Relaxed structures: Fm-3m Al(111) on P212121 ZnO2H2(010)

6 cells of Al(111) on 1 of ZnO2H2(010), with [1-21] along [100]; the film is strained by +0.0% and −2.2% in the plane and +1.1% along its normal. The learned potential PET-MAD placed the film on the substrate, for up to three pairs of terminations. DFT then relaxed up to 6 Å on each side of the interface, with the rest of the substrate held and the rest of the film rigid, and the same atoms of each slab alone.

The interface (36 Al, 32 H, 32 O and 16 Zn atoms), relaxed in r2SCAN+rVV10:
116
Lattice="4.7653 0 0 0 8.4403 0 0 0 46.08" pbc="T T F"
H 4.586 7.042 6.645
O 0.557 7.771 6.603
H 0.726 3.184 6.932
O 3.407 6.152 6.912
Zn 4.525 0.864 7.196
O 0.715 2.485 7.594
H 3.699 5.561 7.624
Zn 2.076 7.241 7.659
H 2.211 1.429 7.807
O 2.829 0.707 8.027
O 4.259 4.916 9.279
H 0.2 5.606 9.339
Zn 0.348 3.214 9.41
H 3.507 1.29 9.539
O 1.583 6.587 9.476
H 1.224 7.209 10.144
O 3.945 1.865 10.207
Zn 2.729 5.316 10.41
H 2.595 2.888 10.456
O 1.87 3.548 10.569
O 0.543 7.751 11.741
Zn 4.421 1.046 11.897
H 4.586 7.078 11.864
H 1.215 2.943 12.04
O 3.245 6.095 12.108
O 0.863 2.345 12.751
H 3.598 5.497 12.819
H 2.203 1.362 12.995
Zn 2.039 7.394 12.962
O 2.926 0.689 13.118
O 4.222 4.909 14.271
Zn 0.344 3.174 14.426
H 0.179 5.582 14.393
H 3.55 1.277 14.569
O 1.52 6.565 14.637
O 3.903 1.875 15.28
H 1.167 7.163 15.348
H 2.562 2.858 15.524
Zn 2.727 5.266 15.491
O 1.839 3.531 15.647
O 0.543 7.751 16.8
H 4.586 7.078 16.923
Zn 4.421 1.046 16.955
H 1.215 2.943 17.099
O 3.245 6.095 17.166
O 0.863 2.345 17.81
H 3.598 5.497 17.877
Zn 2.039 7.394 18.021
H 2.203 1.362 18.053
O 2.926 0.689 18.176
O 4.222 4.909 19.329
Zn 0.344 3.174 19.484
H 0.179 5.582 19.452
H 3.55 1.277 19.628
O 1.52 6.565 19.695
O 3.903 1.875 20.339
H 1.167 7.163 20.406
Zn 2.727 5.266 20.55
H 2.562 2.858 20.582
O 1.842 3.532 20.702
O 0.555 7.78 21.874
Zn 4.413 1.059 22.018
H 4.606 7.103 21.989
H 1.196 2.951 22.175
O 3.252 6.114 22.205
O 0.83 2.369 22.886
H 3.574 5.53 22.938
Zn 2.062 7.404 23.066
H 2.225 1.359 23.163
O 2.946 0.693 23.272
O 4.167 4.968 24.41
Zn 0.255 3.231 24.51
H 0.175 5.579 24.517
O 1.578 6.55 24.744
H 3.591 1.218 24.834
H 2.54 2.888 25.431
H 1.226 7.193 25.382
O 3.921 1.901 25.466
O 1.808 3.499 25.69
Zn 2.907 5.499 25.864
Al 4.022 1.681 27.328
Al 1.616 3.222 27.578
Al 3.974 7.405 27.82
Al 1.612 0.407 27.89
Al 4.036 4.492 28.023
Al 1.557 6.016 28.03
Al 0.024 0.39 30.198
Al 2.441 1.784 30.173
Al 2.397 4.547 30.232
Al 2.413 7.42 30.235
Al 0.05 3.124 30.267
Al 4.759 5.99 30.271
Al 3.166 0.361 32.558
Al 0.783 1.767 32.558
Al 3.166 3.174 32.558
Al 0.783 4.581 32.558
Al 3.166 5.987 32.558
Al 0.783 7.394 32.558
Al 1.577 0.361 34.879
Al 3.96 1.767 34.879
Al 1.577 3.174 34.879
Al 3.96 4.581 34.879
Al 1.577 5.987 34.879
Al 3.96 7.394 34.879
Al 4.733 0.356 37.193
Al 2.35 1.763 37.193
Al 4.733 3.17 37.193
Al 2.35 4.576 37.193
Al 4.733 5.983 37.193
Al 2.35 7.39 37.193
Al 3.133 0.35 39.527
Al 0.75 1.756 39.527
Al 3.133 3.163 39.527
Al 0.75 4.57 39.527
Al 3.133 5.976 39.527
Al 0.75 7.383 39.527

The slab of P212121 ZnO2H2(010) alone (32 H, 32 O and 16 Zn atoms), relaxed in r2SCAN+rVV10:
80
Lattice="4.7653 0 0 0 8.4403 0 0 0 33.6" pbc="T T F"
H 4.586 7.042 7.226
O 0.557 7.771 7.183
H 0.726 3.184 7.512
O 3.407 6.152 7.492
Zn 4.525 0.864 7.776
O 0.715 2.485 8.174
H 3.699 5.561 8.204
Zn 2.076 7.241 8.239
H 2.211 1.429 8.387
O 2.829 0.707 8.607
O 4.259 4.916 9.859
H 0.2 5.606 9.92
Zn 0.348 3.214 9.99
H 3.507 1.29 10.119
O 1.583 6.587 10.056
H 1.224 7.209 10.724
O 3.945 1.865 10.787
H 2.595 2.888 11.037
Zn 2.729 5.316 10.99
O 1.87 3.548 11.149
O 0.543 7.751 12.322
H 4.586 7.078 12.445
Zn 4.421 1.046 12.477
H 1.215 2.943 12.621
O 3.245 6.095 12.688
O 0.863 2.345 13.332
H 3.598 5.497 13.399
Zn 2.039 7.394 13.543
H 2.203 1.362 13.575
O 2.926 0.689 13.698
O 4.222 4.909 14.851
Zn 0.344 3.174 15.006
H 0.179 5.582 14.974
H 3.55 1.277 15.15
O 1.52 6.565 15.217
O 3.903 1.875 15.861
H 1.167 7.163 15.928
H 2.562 2.858 16.104
Zn 2.727 5.266 16.072
O 1.839 3.531 16.227
O 0.543 7.751 17.38
Zn 4.421 1.046 17.535
H 4.586 7.078 17.503
H 1.215 2.943 17.679
O 3.245 6.095 17.747
O 0.863 2.345 18.39
H 3.598 5.497 18.458
H 2.203 1.362 18.634
Zn 2.039 7.394 18.601
O 2.926 0.689 18.756
O 4.222 4.909 19.909
H 0.179 5.582 20.032
Zn 0.344 3.174 20.065
H 3.55 1.277 20.208
O 1.52 6.565 20.276
O 3.903 1.875 20.919
H 1.167 7.163 20.987
Zn 2.727 5.266 21.13
H 2.562 2.858 21.163
O 1.843 3.536 21.278
O 0.514 7.773 22.464
Zn 4.418 1.103 22.621
H 4.556 7.113 22.57
O 3.198 6.075 22.828
H 1.165 2.995 22.871
O 0.803 2.378 23.543
H 3.65 5.511 23.493
Zn 2.034 7.433 23.622
O 2.889 0.697 23.748
H 2.18 1.383 23.685
O 4.33 4.929 25.02
H 0.174 5.661 25.236
H 3.449 1.34 25.398
Zn 0.313 3.025 25.357
O 1.673 6.694 25.436
Zn 2.625 5.074 25.826
O 3.761 1.921 26.111
H 1.666 7.385 26.107
H 2.573 2.821 26.385
O 1.833 3.541 26.427

The strained slab of Fm-3m Al(111) alone (36 Al atoms), relaxed in r2SCAN+rVV10:
36
Lattice="4.7653 0 0 0 8.4403 0 0 0 25.6" pbc="T T F"
Al 1.622 0.354 6.945
Al 4.005 1.761 6.945
Al 1.622 3.168 6.945
Al 4.005 4.575 6.945
Al 1.622 5.981 6.945
Al 4.005 7.388 6.945
Al 0.041 0.357 9.321
Al 2.424 1.764 9.321
Al 0.041 3.17 9.321
Al 2.424 4.577 9.321
Al 0.041 5.984 9.321
Al 2.424 7.39 9.321
Al 3.187 0.36 11.639
Al 0.805 1.767 11.639
Al 3.187 3.174 11.639
Al 0.805 4.58 11.639
Al 3.187 5.987 11.639
Al 0.805 7.394 11.639
Al 1.599 0.36 13.96
Al 3.982 1.767 13.96
Al 1.599 3.174 13.96
Al 3.982 4.58 13.96
Al 1.599 5.987 13.96
Al 3.982 7.394 13.96
Al 4.754 0.356 16.274
Al 2.372 1.763 16.274
Al 4.754 3.169 16.274
Al 2.372 4.576 16.274
Al 4.754 5.983 16.274
Al 2.372 7.389 16.274
Al 3.155 0.349 18.608
Al 0.772 1.756 18.608
Al 3.155 3.163 18.608
Al 0.772 4.569 18.608
Al 3.155 5.976 18.608
Al 0.772 7.383 18.608
